Relaxed surfaces of YPuO4 (P4/mmm)

Miller indices refer to the conventional cell with roughly a = 3.8 Å, c = 5.4 Å. A slab's termination, or an adsorbate's site, needn't be the most stable one. Unless it was free, the lattice is the bulk crystal's, which may come from another functional.

A (101) slab (16 O, 4 Pu and 4 Y atoms, net moment 12 μB), relaxed in r2SCAN:
24
Lattice="3.7462 0 0 0 6.5216 0 0 0 26.1066" pbc="T T F"
O 0 0.151 7.524
O 1.873 3.08 7.657
Pu 1.873 1.091 8.386
Y 0 4.335 8.4
O 1.873 5.559 9.101
O 0 2.082 9.222
O 0 4.466 10.644
O 1.873 0.984 10.782
Y 0 2.202 11.499
Pu 1.873 5.468 11.487
O 1.873 3.429 12.219
O 0 6.454 12.301
O 0 2.351 13.806
O 1.873 5.376 13.888
Y 0 0.081 14.608
Pu 1.873 3.337 14.62
O 1.873 1.299 15.324
O 0 4.339 15.463
O 0 0.201 16.885
O 1.873 3.246 17.006
Pu 1.873 1.192 17.72
Y 0 4.47 17.706
O 1.873 5.725 18.45
O 0 2.132 18.582

A (100) slab (32 O, 8 Pu and 8 Y atoms, net moment 24 μB), relaxed in r2SCAN:
48
Lattice="3.7462 0 0 0 10.6765 0 0 0 30.2848" pbc="T T F"
O 1.873 3.941 7.834
O 1.873 6.736 7.834
Y 0 5.338 8.032
O 0 1.509 9.168
O 0 9.168 9.168
Pu 1.873 2.69 9.486
Pu 1.873 7.987 9.486
O 0 3.993 9.746
O 0 6.684 9.746
Y 0 0 10.992
O 1.873 1.393 11.091
O 1.873 9.284 11.091
O 1.873 3.941 11.608
Y 0 5.338 11.642
O 1.873 6.735 11.608
O 0 1.392 12.988
O 0 9.284 12.988
Pu 1.873 2.657 13.253
Pu 1.873 8.02 13.253
O 0 3.929 13.502
O 0 6.747 13.502
Y 0 0 14.897
O 1.873 1.394 14.912
O 1.873 9.283 14.912
O 1.873 3.945 15.373
Y 0 5.338 15.388
O 1.873 6.732 15.373
O 0 1.409 16.783
O 0 9.267 16.783
Pu 1.873 2.682 17.032
Pu 1.873 7.995 17.032
O 0 3.946 17.297
O 0 6.731 17.297
Y 0 0 18.643
O 1.873 1.397 18.677
O 1.873 9.279 18.677
O 1.873 3.946 19.193
O 1.873 6.731 19.193
Y 0 5.338 19.293
O 0 1.346 20.539
O 0 9.331 20.539
Pu 1.873 2.649 20.799
Pu 1.873 8.028 20.799
O 0 3.83 21.117
O 0 6.847 21.117
Y 0 0 22.253
O 1.873 1.397 22.451
O 1.873 9.279 22.451
